Relaxed crystal structures

Sr3Al2O6 (R-3), relaxed in r2SCAN:
{"group": "R-3", "cell": {"a": 11.228, "c": 13.927}, "sites": [["Sr", "3a", 0, 0, 0], ["Sr", "6c", 0, 0, 0.2454], ["Sr", "9d", 0.5, 0, 0.5], ["Sr", "9e", 0.5, 0, 0], ["Al", "18f", 0.1581, 0.8514, 0.5618], ["O", "18f", 0.2639, 0.0125, 0.5085], ["O", "18f", 0.2549, 0.7716, 0.5419], ["O", "18f", 0.1068, 0.8792, 0.6744]]}
